Relaxed structures: P63/mmc Ti3Al(20-21) on Pnnm CrB4(100)

1 cell of Ti3Al(20-21) on 4 of CrB4(100), with [1-210] along [001]; the film is strained by +3.9% and −0.9% in the plane and −0.7% along its normal. The learned potential PET-MAD placed the film on the substrate, for up to three pairs of terminations. DFT then relaxed up to 6 Å on each side of the interface, with the rest of the substrate held and the rest of the film rigid, and the same atoms of each slab alone.

The interface (12 Al, 80 B, 20 Cr and 36 Ti atoms), relaxed in r2SCAN+rVV10:
148
Lattice="-5.6903 0 0 -2.8451 -10.9032 0 0 0 38.4" pbc="T T F"
Cr -7.11 -8.149 7.591
Cr -4.265 -8.149 7.591
Cr -4.265 -2.698 7.591
Cr -1.42 -2.698 7.591
B -7.112 -10.083 8.446
B -4.267 -10.083 8.446
B -4.267 -4.631 8.446
B -1.422 -4.631 8.446
B -7.113 -6.363 8.55
B -4.268 -6.363 8.55
B -4.268 -0.911 8.55
B -1.423 -0.911 8.55
B -5.688 -9.122 8.736
B -2.843 -9.122 8.736
B -5.688 -3.67 8.736
B -2.843 -3.67 8.736
B -5.688 -7.341 8.976
B -2.843 -7.341 8.976
B -5.688 -1.889 8.976
B -2.843 -1.889 8.976
Cr -5.69 -10.875 9.926
Cr -2.845 -10.875 9.926
Cr -5.69 -5.424 9.926
Cr -2.845 -5.424 9.926
B -5.689 -8.927 10.746
B -2.844 -8.927 10.746
B -5.689 -3.475 10.746
B -2.844 -3.475 10.746
B -5.69 -7.221 10.897
B -2.845 -7.221 10.897
B -5.69 -1.77 10.897
B -2.845 -1.77 10.897
B -7.111 -9.926 11.197
B -4.266 -9.926 11.197
B -4.266 -4.474 11.197
B -1.421 -4.474 11.197
B -7.114 -6.192 11.472
B -4.269 -6.192 11.472
B -4.269 -0.74 11.472
B -1.423 -0.74 11.472
Cr -7.113 -8.177 12.251
Cr -4.268 -8.177 12.251
Cr -4.268 -2.726 12.251
Cr -1.423 -2.726 12.251
B -7.113 -10.186 13.019
B -4.268 -10.186 13.019
B -4.268 -4.734 13.019
B -1.423 -4.734 13.019
B -7.113 -6.434 13.311
B -4.268 -6.434 13.311
B -4.268 -0.982 13.311
B -1.423 -0.982 13.311
B -5.69 -9.16 13.543
B -2.845 -9.16 13.543
B -5.69 -3.708 13.543
B -2.845 -3.708 13.543
B -5.69 -7.46 13.836
B -2.845 -7.46 13.836
B -5.69 -2.009 13.836
B -2.845 -2.009 13.836
Cr -8.53 -10.899 14.624
Cr -5.692 -10.9 14.632
Cr -5.686 -5.454 14.627
Cr -2.848 -5.454 14.627
B -5.69 -8.914 15.39
B -2.84 -8.918 15.394
B -5.687 -3.467 15.369
B -2.852 -3.469 15.375
B -2.836 -7.218 15.648
B -5.683 -1.766 15.625
B -2.852 -1.763 15.63
B -5.692 -7.214 15.651
B -1.427 -4.484 15.933
B -7.111 -9.935 15.953
B -4.262 -9.939 15.955
B -4.266 -4.498 15.964
B -4.267 -6.228 16.133
B -4.274 -0.766 16.133
B -1.414 -0.772 16.099
B -7.108 -6.197 16.165
Cr -4.264 -8.161 16.949
Cr -4.268 -2.707 16.93
Cr -1.415 -2.702 16.89
Cr -7.108 -8.168 16.952
B -1.425 -4.655 17.837
B -4.266 -10.048 17.939
B -7.096 -10.076 17.953
B -4.266 -4.59 17.955
B -1.421 -0.893 17.987
B -7.103 -6.399 18.1
B -4.267 -6.368 18.094
B -4.266 -0.943 18.082
B -5.679 -9.107 18.314
B -2.835 -9.092 18.284
B -5.732 -3.644 18.255
B -2.815 -3.648 18.254
B -5.729 -1.903 18.288
B -2.804 -1.886 18.322
B -5.679 -7.354 18.37
B -2.84 -7.335 18.354
Ti -2.833 -5.45 19.642
Ti -2.819 -0.045 19.643
Ti -5.7 -5.433 19.656
Ti -4.28 -2.771 19.745
Al -5.657 -0.058 19.705
Ti -7.109 -8.283 19.885
Ti -4.232 -8.266 19.887
Al -1.469 -2.877 19.885
Ti -5.638 -6.767 21.994
Al -2.783 -6.804 21.953
Ti -1.362 -1.172 21.98
Ti -4.23 -1.125 22.004
Ti -2.801 -9.603 22.142
Al -5.639 -9.596 22.178
Ti -4.234 -4.262 22.247
Ti -1.317 -4.248 22.237
Al -2.78 -2.52 24.036
Ti -7.024 -7.941 24.104
Ti -4.24 -7.947 24.099
Ti -5.637 -2.581 24.142
Ti -2.781 -5.41 24.342
Ti -7.028 -10.891 24.419
Ti -4.228 -10.889 24.407
Al -5.627 -5.44 24.436
Al -5.628 -9.205 26.244
Ti -4.226 -3.748 26.236
Ti -1.341 -3.747 26.243
Ti -2.785 -9.24 26.284
Ti -7.032 -6.703 26.611
Ti -4.216 -6.704 26.607
Al -5.627 -1.243 26.6
Ti -2.779 -1.201 26.558
Ti -7.057 -10.44 28.413
Ti -4.2 -10.44 28.423
Ti -2.78 -5.069 28.421
Al -5.625 -4.997 28.4
Ti -5.621 -7.902 28.742
Al -2.779 -7.941 28.784
Ti -4.226 -2.495 28.797
Ti -1.326 -2.493 28.801
Ti -7.012 -6.217 30.511
Ti -4.242 -6.216 30.517
Ti -2.781 -0.875 30.589
Al -5.625 -0.769 30.558
Ti -7.027 -9.226 30.821
Ti -4.202 -9.225 30.833
Ti -5.623 -3.699 30.839
Al -2.78 -3.8 30.864

The strained slab of P63/mmc Ti3Al(20-21) alone (12 Al and 36 Ti atoms), relaxed in r2SCAN+rVV10:
48
Lattice="-5.6903 0 0 -2.8451 -10.9032 0 0 0 25.6" pbc="T T F"
Al -8.437 -10.858 7.224
Ti -6.991 -5.449 7.304
Ti -4.186 -5.446 7.304
Ti -2.745 -0.09 7.284
Ti -6.967 -8.502 7.612
Ti -4.216 -8.5 7.61
Al -2.744 -2.999 7.6
Ti -5.588 -2.898 7.606
Al -2.745 -6.726 9.33
Ti -4.142 -1.231 9.336
Ti -1.348 -1.234 9.337
Ti -5.589 -6.798 9.401
Al -5.588 -9.666 9.735
Ti -2.743 -9.564 9.704
Ti -4.166 -4.265 9.729
Ti -1.325 -4.266 9.729
Ti -6.993 -7.957 11.536
Ti -4.183 -7.962 11.536
Ti -5.591 -2.607 11.55
Al -2.747 -2.539 11.51
Al -5.588 -5.474 11.905
Ti -2.743 -5.406 11.871
Ti -1.34 -0.051 11.891
Ti -4.151 -0.048 11.891
Ti -2.748 -9.263 13.737
Al -5.591 -9.228 13.697
Ti -4.189 -3.771 13.689
Ti -1.304 -3.77 13.696
Ti -2.742 -1.224 14.011
Ti -6.994 -6.726 14.064
Ti -4.179 -6.727 14.06
Al -5.59 -1.266 14.054
Ti -7.02 -10.463 15.866
Ti -4.163 -10.463 15.876
Ti -2.742 -5.092 15.875
Al -5.588 -5.02 15.853
Al -2.741 -7.964 16.238
Ti -5.583 -7.925 16.195
Ti -4.189 -2.518 16.251
Ti -1.289 -2.516 16.254
Ti -6.975 -6.24 17.964
Ti -4.205 -6.239 17.97
Ti -2.744 -0.898 18.043
Al -5.588 -0.792 18.012
Ti -6.99 -9.249 18.275
Ti -4.164 -9.247 18.286
Al -2.743 -3.823 18.318
Ti -5.586 -3.722 18.293

The interface (12 Al, 80 B, 20 Cr and 36 Ti atoms), relaxed in r2SCAN+rVV10:
148
Lattice="-5.6903 0 0 -2.8451 -10.9032 0 0 0 38.4" pbc="T T F"
B -7.113 -6.765 7.507
B -4.268 -6.765 7.507
B -4.268 -1.313 7.507
B -1.423 -1.313 7.507
B -5.692 -7.612 7.79
B -2.847 -7.612 7.79
B -5.692 -2.161 7.79
B -2.847 -2.161 7.79
Cr -5.691 -5.497 8.325
Cr -2.846 -5.497 8.325
Cr -5.691 -0.045 8.325
Cr -2.846 -0.045 8.325
B -5.69 -8.864 9.109
B -2.845 -8.864 9.109
B -5.69 -3.412 9.109
B -2.845 -3.412 9.109
B -7.112 -9.855 9.548
B -4.267 -9.855 9.548
B -5.689 -7.175 9.504
B -2.844 -7.175 9.504
B -4.267 -4.403 9.548
B -1.422 -4.403 9.548
B -5.689 -1.724 9.504
B -2.844 -1.724 9.504
B -7.114 -6.134 9.96
B -4.269 -6.134 9.96
B -4.269 -0.682 9.96
B -1.424 -0.682 9.96
Cr -7.114 -8.174 10.782
Cr -4.269 -8.174 10.782
Cr -4.269 -2.723 10.782
Cr -1.424 -2.723 10.782
B -7.113 -10.184 11.471
B -4.268 -10.184 11.471
B -4.268 -4.733 11.471
B -1.422 -4.733 11.471
B -7.112 -6.425 11.799
B -4.267 -6.425 11.799
B -4.267 -0.974 11.799
B -1.422 -0.974 11.799
B -5.69 -9.16 12.021
B -2.845 -9.16 12.021
B -5.69 -3.708 12.021
B -2.845 -3.708 12.021
B -5.69 -7.46 12.314
B -2.845 -7.46 12.314
B -5.69 -2.009 12.314
B -2.845 -2.009 12.314
Cr -5.69 -5.452 13.082
Cr -2.845 -5.452 13.082
Cr -2.845 0 13.082
Cr 0 0 13.082
B -5.69 -8.895 13.85
B -2.845 -8.895 13.85
B -5.69 -3.443 13.85
B -2.845 -3.443 13.85
B -5.686 -7.19 14.148
B -2.841 -7.189 14.15
B -5.694 -1.733 14.167
B -2.852 -1.734 14.165
B -7.111 -9.934 14.389
B -4.264 -9.935 14.383
B -4.274 -4.471 14.37
B -1.426 -4.472 14.365
B -7.112 -6.167 14.675
B -4.267 -6.169 14.676
B -4.266 -0.717 14.706
B -1.428 -0.716 14.7
Cr -7.094 -8.182 15.404
Cr -4.246 -8.182 15.394
Cr -4.281 -2.726 15.415
Cr -1.444 -2.73 15.418
B -7.107 -10.237 16.238
B -4.255 -10.219 16.2
B -4.297 -4.781 16.186
B -1.45 -4.777 16.172
B -5.684 -9.194 16.639
B -7.109 -6.488 16.585
B -4.261 -6.489 16.593
B -5.722 -3.753 16.639
B -2.875 -3.756 16.64
B -2.811 -9.192 16.723
B -4.275 -1.034 16.703
B -1.436 -1.026 16.669
B -5.644 -7.482 16.979
B -2.818 -7.49 17.002
B -5.716 -2.053 17.083
B -2.867 -2.038 17.102
Cr -2.88 -10.902 17.806
Cr -5.759 -5.433 17.795
Cr -2.883 -5.434 17.767
Cr -5.631 -10.795 17.906
B -5.473 -8.731 18.264
B -5.802 -3.375 18.382
B -2.934 -3.378 18.383
B -2.581 -8.698 18.451
B -4.392 -4.168 18.81
B -1.544 -4.173 18.846
B -4.048 -9.444 18.895
Ti -4.33 -1.863 19.349
B -6.703 -8.776 19.399
Ti -4.612 -7.114 19.437
Ti -1.482 -1.924 19.51
Al -7.384 -6.721 19.635
Ti -8.038 -10.208 20.243
Al -5.269 -10.332 20.392
Ti -3.086 -4.564 20.432
Ti -5.912 -4.514 20.467
Ti -6.413 -8.347 21.857
Ti -3.586 -8.466 21.977
Ti -4.726 -2.9 22.129
Al -1.88 -2.901 22.147
Al -4.741 -5.942 22.424
Ti -1.913 -5.824 22.492
Ti -3.405 -0.527 22.536
Ti -0.58 -0.49 22.493
Ti -7.728 -9.679 24.225
Al -4.868 -9.634 24.186
Ti -6.15 -4.18 24.23
Ti -3.374 -4.161 24.234
Ti -6.209 -7.161 24.559
Ti -3.42 -7.156 24.566
Al -4.816 -1.671 24.623
Ti -1.954 -1.632 24.593
Ti -6.259 -10.88 26.378
Ti -3.375 -10.88 26.385
Ti -1.973 -5.469 26.426
Al -4.817 -5.434 26.386
Al -7.66 -8.375 26.742
Ti -4.813 -8.334 26.7
Ti -3.404 -2.933 26.749
Ti -6.22 -2.932 26.753
Al -4.813 -1.226 28.542
Ti -6.246 -6.669 28.555
Ti -3.388 -6.669 28.565
Ti -1.968 -1.298 28.563
Ti -6.26 -9.627 28.939
Ti -3.36 -9.625 28.943
Al -1.967 -4.17 28.926
Ti -4.809 -4.131 28.884
Ti -4.814 -8.007 30.731
Al -7.659 -7.901 30.7
Ti -6.2 -2.446 30.653
Ti -3.431 -2.445 30.659
Ti -7.657 -10.831 30.981
Ti -6.216 -5.455 30.963
Ti -3.39 -5.453 30.975
Al -1.968 -0.029 31.006

The interface (12 Al, 80 B, 20 Cr and 36 Ti atoms), relaxed in r2SCAN+rVV10:
148
Lattice="-5.6903 0 0 -2.8451 -10.9032 0 0 0 35.84" pbc="T T F"
B -7.115 -10.072 6.551
B -4.27 -10.072 6.551
B -5.694 -9.155 6.633
B -2.849 -9.155 6.633
B -4.27 -4.62 6.551
B -1.425 -4.62 6.551
B -5.694 -3.704 6.633
B -2.849 -3.704 6.633
B -7.115 -6.57 6.81
B -4.27 -6.57 6.81
B -4.27 -1.119 6.81
B -1.425 -1.119 6.81
B -5.694 -7.504 7.046
B -2.849 -7.504 7.046
B -5.694 -2.052 7.046
B -2.849 -2.052 7.046
Cr -5.691 -5.465 7.779
Cr -2.846 -5.465 7.779
Cr -5.691 -0.013 7.779
Cr -2.846 -0.013 7.779
B -5.69 -8.874 8.56
B -2.845 -8.874 8.56
B -5.69 -3.423 8.56
B -2.845 -3.423 8.56
B -5.689 -7.192 8.905
B -2.844 -7.192 8.905
B -5.689 -1.74 8.905
B -2.844 -1.74 8.905
B -7.113 -9.904 9.109
B -4.268 -9.904 9.109
B -4.268 -4.452 9.109
B -1.423 -4.452 9.109
B -7.114 -6.173 9.423
B -4.269 -6.173 9.423
B -4.269 -0.722 9.423
B -1.424 -0.722 9.423
Cr -7.114 -8.175 10.174
Cr -4.269 -8.175 10.174
Cr -4.269 -2.724 10.174
Cr -1.424 -2.724 10.174
B -7.113 -10.186 10.943
B -4.268 -10.186 10.943
B -4.268 -4.734 10.943
B -1.423 -4.734 10.943
B -7.113 -6.434 11.236
B -4.268 -6.434 11.236
B -4.268 -0.982 11.236
B -1.423 -0.982 11.236
B -5.69 -9.16 11.467
B -2.845 -9.16 11.467
B -5.69 -3.708 11.467
B -2.845 -3.708 11.467
B -5.69 -7.46 11.76
B -2.845 -7.46 11.76
B -5.69 -2.009 11.76
B -2.845 -2.009 11.76
Cr -5.69 -5.452 12.528
Cr -2.845 -5.452 12.528
Cr -2.845 0 12.528
Cr 0 0 12.528
B -5.693 -8.909 13.341
B -2.854 -8.909 13.34
B -5.681 -3.459 13.281
B -2.842 -3.458 13.282
B -5.69 -7.201 13.621
B -2.844 -7.2 13.62
B -5.684 -1.755 13.557
B -2.848 -1.754 13.558
B -1.416 -4.486 13.831
B -7.124 -9.928 13.884
B -4.28 -9.94 13.915
B -4.262 -4.49 13.852
B -1.425 -0.762 14.028
B -4.273 -0.744 14.044
B -7.107 -6.18 14.129
B -4.261 -6.191 14.116
Cr -4.263 -2.711 14.811
Cr -1.417 -2.714 14.814
Cr -7.131 -8.159 14.896
Cr -4.274 -8.155 14.935
B -4.212 -4.668 15.71
B -1.366 -4.694 15.672
B -7.159 -10.132 15.765
B -4.314 -10.12 15.819
B -4.303 -0.954 15.918
B -1.455 -0.954 15.921
B -7.069 -6.392 16.072
B -4.207 -6.377 16.079
B -5.679 -3.667 16.114
B -2.782 -3.647 16.105
B -5.707 -1.93 16.216
B -2.856 -1.915 16.218
B -5.786 -9.115 16.259
B -2.865 -9.141 16.282
B -5.658 -7.371 16.489
B -2.801 -7.367 16.523
Cr -5.605 -5.354 17.249
Cr -2.74 -5.298 17.231
Cr -2.933 -0.096 17.208
Cr -0.069 -0.121 17.214
Ti -4.232 -3.012 17.712
Ti -1.366 -2.842 17.85
Ti -4.479 -8.936 18.04
Al -7.356 -9.143 18.279
Ti -6.432 -6.667 18.81
Ti -3.584 -6.601 18.765
Ti -4.566 -0.854 19.224
Al -1.668 -0.598 19.2
Al -2.015 -4.614 20.124
Ti -4.865 -4.628 20.205
Ti -6.037 -9.854 20.481
Ti -3.11 -9.798 20.517
Ti -6.192 -2.266 20.849
Ti -3.186 -2.224 20.822
Al -4.789 -7.498 20.913
Ti -7.609 -7.391 20.915
Ti -6.186 -5.712 22.531
Ti -3.398 -5.716 22.523
Al -1.858 -0.357 22.533
Ti -4.712 -0.446 22.563
Al -4.743 -3.313 22.933
Ti -1.912 -3.277 22.941
Ti -6.167 -8.772 22.978
Ti -3.348 -8.786 22.996
Al -4.748 -7.048 24.731
Ti -3.346 -1.591 24.722
Ti -0.461 -1.59 24.73
Ti -1.905 -7.082 24.771
Ti -4.744 -9.947 25.045
Al -7.592 -9.989 25.087
Ti -6.151 -4.545 25.097
Ti -3.336 -4.547 25.093
Ti -6.177 -8.283 26.9
Ti -3.32 -8.283 26.91
Ti -1.899 -2.911 26.908
Al -4.744 -2.839 26.886
Ti -4.74 -5.745 27.229
Al -1.898 -5.784 27.271
Ti -3.346 -0.337 27.284
Ti -0.446 -0.336 27.288
Al -7.59 -9.515 29.045
Ti -6.132 -4.059 28.997
Ti -3.362 -4.059 29.003
Ti -4.746 -9.621 29.076
Ti -6.147 -7.069 29.308
Ti -3.321 -7.067 29.32
Ti -4.743 -1.541 29.326
Al -1.899 -1.642 29.351
